Orthorhombic CuHg2AlSe2S2 from first principles

This crystal was modelled from AgHg2AlS4 (I-42m; itself a constructed crystal) by replacing Ag by Cu, then replacing 50% of the S by Se in an ordered pattern.

Method
We optimised the atoms and lattice with plane-wave r2SCAN in our DFT code, keeping the symmetry. For comparison we relaxed it with the hybrid HSE06 (VASP) and PBEsol (our DFT code).

Computing times, on virtual CPUs of a shared AMD EPYC server
Method | k-points | One run
r2SCAN (our DFT code) | 6×6×6 | 1.9 min on 1 CPU
r2SCAN (VASP) | 6×6×6 | not given
PBEsol (our DFT code) | 6×6×6 | 73 s on 1 CPU
mBJ (VASP) | 6×6×6 | not given
TM (VASP) | 6×6×6 | not given
HISS (our DFT code) | 3×3×3 | 1.7 min on 1 CPU
HSE06 (VASP) | 3×3×3 | not given
One run is the wall time to compute the 8-atom cell from scratch, at fixed geometry with those k-points, plus any analysis of its bands, orbitals and charges, which differs between methods. Semilocal runs correct the energies, forces and stresses of HISS (our DFT code) and HSE06 (VASP) for a coarse k-mesh, and a single run's time leaves them out.

Spin-orbit coupling is left out of the properties listed below, though the crystal holds Hg. The formation energy's elemental references include the S8 molecule. The HSE06 k-mesh is coarse, which can put its gap about 0.05 eV off.

Structure
data_CuHg2AlSe2S2
_symmetry_space_group_name_H-M 'Fmm2'
_symmetry_Int_Tables_number 42
_cell_length_a 7.963
_cell_length_b 8.108
_cell_length_c 11.672
_cell_angle_alpha 90
_cell_angle_beta 90
_cell_angle_gamma 90
loop_
_atom_site_label
_atom_site_fract_x
_atom_site_fract_y
_atom_site_fract_z
Al1 0 0 0.5031
S1 0.2557 0 0.1067
Se1 0 0.2509 0.3933
Cu1 0 0 0.0114
Hg1 0.25 0.25 0.2427

Properties
Property | Method and value
Band gap (eV) | r2SCAN gives 0.36, HSE06 gives 1.12, PBEsol gives 0.00
Formation energy (eV/atom) | r2SCAN gives −0.537, HSE06 gives −0.555, PBEsol gives −0.443
Volume per atom (Å³) | r2SCAN gives 23.55, HSE06 gives 23.73, PBEsol gives 23.05
Bulk modulus (GPa) | PBEsol gives 66

In r2SCAN the gap is direct; the valence edge is mainly Se p and Cu d. The hybrid HISS in our DFT code disagrees on the band gap, giving 1.60 eV.

Stability
At 0 K, r2SCAN finds no imaginary vibration at the zone centre. Its r2SCAN energy of mixing from CuHg2AlS4 and CuHg2AlSe4 in the I-42m structure is +7 meV/atom.